Relaxed surfaces of CdSiSb2 (I-42d)

Miller indices refer to the conventional cell with roughly a = 6.4 Å, c = 12.0 Å. A slab's termination, or an adsorbate's site, needn't be the most stable one. Unless it was free, the lattice is the bulk crystal's, which may come from another functional.

A (110) slab (6 Cd, 12 Sb and 6 Si atoms), relaxed in r2SCAN:
24
Lattice="7.5119 0 0 -2.1503 7.1976 0 0 0 25.8625" pbc="T T F"
Sb -1.048 6.204 6.741
Sb 3.911 3.009 7.346
Cd 3.413 0.205 7.811
Si 6.25 4.012 7.887
Cd -2.015 6.95 9.34
Sb 0.26 2.647 9.402
Si 2.709 3.526 9.583
Sb 2.819 6.119 9.777
Sb 3.869 2.531 11.699
Cd -1.022 3.524 11.797
Sb -0.771 6.342 11.84
Si 1.706 7.13 11.892
Sb 2.985 6.342 14.023
Si -2.05 7.13 13.971
Cd 2.734 3.524 14.066
Sb 0.113 2.531 14.164
Sb -0.937 6.119 16.086
Si -1.047 3.526 16.28
Sb 4.016 2.647 16.461
Cd 1.741 6.95 16.523
Si 2.494 4.012 17.975
Cd 7.169 0.205 18.052
Sb 0.155 3.009 18.517
Sb 2.708 6.204 19.121

A (101) slab (12 Cd, 24 Sb and 12 Si atoms), relaxed in r2SCAN with the first 22 atoms held:
48
Lattice="7.5119 0 0 -2.1503 11.5046 0 0 0 31.225" pbc="T T F"
Cd 4.831 1.249 12.103
Cd 0 7.002 12.103
Sb 3.702 3.732 12.805
Sb -1.129 9.484 12.805
Cd 1.075 3 13.507
Cd 3.756 8.752 13.507
Sb -0.211 5.35 14.374
Sb 2.469 11.102 14.374
Si 4.831 4.75 14.911
Si 0 10.502 14.911
Sb 0.864 1.142 15.612
Sb 3.545 6.894 15.612
Si 5.906 0.748 16.314
Si 1.075 6.501 16.314
Sb 4.777 3.025 16.851
Sb -0.054 8.777 16.851
Cd 2.15 2.499 17.718
Cd 4.831 8.251 17.718
Sb 1.021 4.981 18.42
Sb 3.702 10.733 18.42
Cd 5.906 4.249 19.122
Cd 1.075 10.001 19.122
Sb 1.88 7.321 7.455
Cd -0.741 7.776 8.324
Cd 6.05 1.303 8.403
Sb 2.233 4.555 8.491
Sb 5.024 10.034 8.692
Si -0.176 3.488 9.202
Si 2.662 9.01 9.352
Sb 1.475 11.337 9.791
Sb 6.047 5.614 10.005
Si 3.582 5.253 10.684
Si -1.027 11.051 10.677
Sb 0.019 1.846 11.263
Sb 2.628 7.504 11.399
Sb 4.517 6.59 19.856
Sb 2.045 0.912 19.977
Si 7.131 0.163 20.523
Si 2.115 6.017 20.56
Sb 5.843 2.313 21.189
Sb 0.672 8.101 21.424
Si 5.57 7.641 21.929
Si 3.455 1.644 22.067
Cd 2.033 10.507 22.505
Sb 2.545 4.273 22.588
Sb 4.88 10.112 22.616
Cd -0.463 4.236 22.942
Sb 4.869 5.879 23.799

A (116) slab (12 Cd, 24 Sb and 12 Si atoms), relaxed in r2SCAN with the first 16 atoms held:
48
Lattice="8.975 0 0 0 14.749 0 0 0 24.0567" pbc="T T F"
Cd 0 4.921 10.856
Si 4.488 4.921 10.856
Cd 2.244 12.296 10.856
Si 6.731 12.296 10.856
Sb 2.112 0.33 11.26
Sb 0.132 7.705 11.26
Sb 6.863 0.09 11.368
Sb 4.356 7.464 11.368
Si 0 0.825 12.689
Cd 4.488 0.825 12.689
Si 2.244 8.2 12.689
Cd 6.731 8.2 12.689
Sb 4.619 3.609 13.093
Sb 6.599 10.983 13.093
Sb 8.843 3.368 13.201
Sb 2.376 10.742 13.201
Sb 0.265 1.477 7.261
Sb 1.978 8.851 7.261
Sb 4.322 1.134 7.519
Sb 6.897 8.509 7.519
Cd 3.006 6.319 7.747
Cd 8.213 13.694 7.747
Si 5.697 6.355 7.822
Si 5.521 13.73 7.822
Cd 6.904 1.699 8.864
Cd 4.315 9.074 8.864
Si 2.184 1.581 8.967
Si 0.06 8.956 8.967
Sb 6.594 4.531 9.426
Sb 4.625 11.905 9.426
Sb 2.364 4.162 9.504
Sb 8.855 11.537 9.504
Cd 2.237 4.022 14.586
Si 6.673 3.968 14.56
Si 4.545 11.342 14.56
Cd 0.007 11.397 14.586
Sb 6.509 6.52 15.048
Sb 1.853 6.902 14.958
Sb 4.71 13.895 15.048
Sb 0.391 14.277 14.958
Si 2.7 0.468 15.7
Si 8.519 7.843 15.7
Cd 7.007 0.641 15.981
Cd 4.212 8.016 15.981
Sb 3.13 2.625 16.917
Sb 6.004 3.022 16.928
Sb 8.088 10 16.917
Sb 5.214 10.396 16.928

A (103) slab (16 Cd, 32 Sb and 16 Si atoms), relaxed in r2SCAN:
64
Lattice="6.3463 0 0 0 22.531 0 0 0 27.9547" pbc="T T F"
Sb 2.445 6.338 7.635
Sb 4.736 22.323 7.904
Sb 1.527 10.604 8.131
Sb 1.092 15.335 8.463
Si 5.678 20.008 8.64
Si 3.041 8.585 8.65
Cd 5.891 2.145 8.777
Cd 2.742 13.094 8.886
Sb 4.386 4.63 8.972
Sb 1.79 20.022 9.222
Cd 0.252 6.26 9.488
Cd 2.763 17.281 9.499
Si 3.15 22.159 9.919
Sb 5.07 8.551 10.104
Si 0.123 10.691 10.328
Sb 1.787 1.799 10.479
Sb 5.005 12.802 10.562
Si 0.134 14.933 10.813
Si 3.246 3.868 11.187
Sb 4.875 16.946 11.324
Cd 0.017 19.367 11.427
Sb 1.636 5.765 11.856
Sb 4.589 21.542 12.004
Cd 3.241 8.032 12.229
Sb 1.488 10.212 12.482
Cd 0.05 1.096 12.574
Cd 3.332 12.337 12.78
Sb 1.667 14.62 12.906
Sb 4.825 3.349 13.183
Si 3.255 16.628 13.342
Sb 1.812 18.81 13.598
Si 0.026 5.339 13.831
Si 3.199 20.963 14.123
Sb 4.985 7.492 14.357
Si 0.082 9.674 14.612
Sb 1.651 0.422 14.772
Sb 4.841 11.682 15.048
Cd 0.159 13.965 15.174
Cd 3.223 2.675 15.381
Sb 4.661 16.09 15.473
Cd 0.068 18.27 15.725
Sb 1.415 4.76 15.951
Sb 4.809 20.537 16.099
Cd 3.19 6.935 16.528
Sb 1.702 9.356 16.631
Si 0.073 22.434 16.768
Si 3.307 11.369 17.142
Sb 1.832 13.5 17.393
Sb 4.961 1.972 17.476
Si 3.296 15.611 17.627
Sb 1.897 17.751 17.851
Si 6.323 4.143 18.036
Cd 5.936 9.021 18.455
Cd 3.426 20.042 18.467
Sb 4.963 6.28 18.733
Sb 1.213 21.672 18.983
Cd 5.915 13.208 19.068
Cd 2.718 1.626 19.177
Si 2.505 6.294 19.314
Si 6.214 17.717 19.304
Sb 4.265 10.967 19.491
Sb 4.701 15.698 19.824
Sb 1.563 3.979 20.051
Sb 5.618 19.964 20.319

A (114) slab (10 Cd, 20 Sb and 10 Si atoms), relaxed in r2SCAN with the first 16 atoms held:
40
Lattice="8.975 0 0 4.4875 10.8094 0 0 0 25.7813" pbc="T T F"
Sb 2.112 2.628 10.941
Cd 6.731 10.625 11.015
Si 11.219 10.625 11.015
Sb 6.863 2.409 11.088
Sb 4.619 6.169 12.192
Cd 4.488 3.357 12.265
Si 8.975 3.357 12.265
Sb 8.843 5.95 12.339
Sb 11.087 9.711 13.442
Si 6.731 6.899 13.516
Cd 11.219 6.899 13.516
Sb 6.863 9.492 13.589
Sb 9.107 2.443 14.693
Sb 4.356 2.224 14.84
Cd 4.488 10.441 14.766
Si 8.975 10.441 14.766
Sb 9.217 3.199 6.876
Sb 4.134 2.877 7.093
Cd 8.089 0.846 7.846
Si 5.397 0.906 7.938
Sb 6.496 6.493 8.146
Sb 11.375 6.243 8.397
Cd 6.718 3.691 8.478
Si 2.089 3.672 8.587
Cd 8.887 6.964 9.602
Si 4.502 7.003 9.718
Sb 9.112 9.983 9.668
Sb 4.362 9.661 9.785
Sb 6.617 5.945 15.962
Si 2.201 3.126 16.055
Cd 6.728 3.116 16.071
Sb 2.567 5.707 16.061
Cd 9.131 6.853 16.744
Sb 9.364 9.633 17.238
Sb 4.705 9.029 17.329
Si 4.6 6.426 17.555
Si 11.756 10.566 17.724
Cd 6.874 10.769 17.998
Sb 1.542 2.519 18.537
Sb 7.652 2.092 18.573
